Relaxed point defects in AgZn2InS4 (I-4)

Each is one defect in a periodic cell, named by the atoms that it adds and removes. Nearby atoms may have rearranged, and its site needn't be the most stable one. Unless it was free, the lattice is the bulk crystal's, which may come from another functional.

One S vacancy (Ag8In8S31Zn16), relaxed in r2SCAN+rVV10:
63
Lattice="-11.1691 0 0 0 -11.1691 0 16.7536 16.7536 11.0691" pbc="T T T"
Zn -2.826 -8.41 0.043
Ag -11.112 -5.554 0.021
S -7.007 -7.111 1.392
S -1.422 -7.102 1.376
S -4.171 -4.031 1.406
S 1.476 -3.994 1.401
S -6.979 -1.502 1.383
S -1.439 -1.523 1.393
S -4.232 1.524 1.437
S 1.422 1.56 1.363
In 2.795 0.019 2.747
In -2.799 -5.574 2.779
In 2.779 -5.596 2.796
Zn -5.586 -2.773 2.777
Zn 0.012 -2.745 2.776
In -2.789 0.016 2.795
Zn -5.672 2.787 2.836
Zn 0.025 2.842 2.753
S -1.236 -4.193 4.133
S 4.329 -4.201 4.144
S -1.249 1.439 4.122
S -4.355 4.21 4.135
S -4.345 -1.347 4.171
S 1.226 -1.257 4.174
S 1.316 4.143 4.205
S 4.143 1.443 4.289
Ag 2.735 -2.774 5.466
Zn 5.551 0.049 5.523
Zn 5.512 5.53 5.546
Zn 0 5.564 5.511
Zn 0.156 0.305 5.613
Ag 8.382 2.838 5.562
Ag 8.436 8.439 5.592
Ag 2.171 2.186 5.943
S 4.076 4.183 6.824
S 6.962 1.247 6.916
S 9.85 4.323 6.931
S 1.395 6.829 6.906
S 6.965 6.793 6.894
S 4.227 9.868 6.917
S 9.933 10.048 6.891
In 11.42 2.535 7.871
In 5.603 2.837 8.235
In 11.208 8.396 8.241
Zn 2.781 5.508 8.282
Zn 8.436 5.559 8.279
In 5.621 8.309 8.301
Zn 8.427 11.195 8.294
Zn 3.134 10.938 8.579
S 9.735 12.662 9.523
S 12.65 4.065 9.558
S 9.652 7.049 9.629
S 7.134 9.762 9.635
S 7.132 4.175 9.651
S 4.004 6.987 9.654
S 12.699 9.778 9.704
S 4.084 12.652 9.693
Ag 11.216 5.56 10.953
Zn 8.389 8.395 11.045
Zn 8.469 13.965 10.992
Ag 5.579 5.587 11.054
Ag 11.098 11.245 11.066
Zn 13.898 14.012 11.058
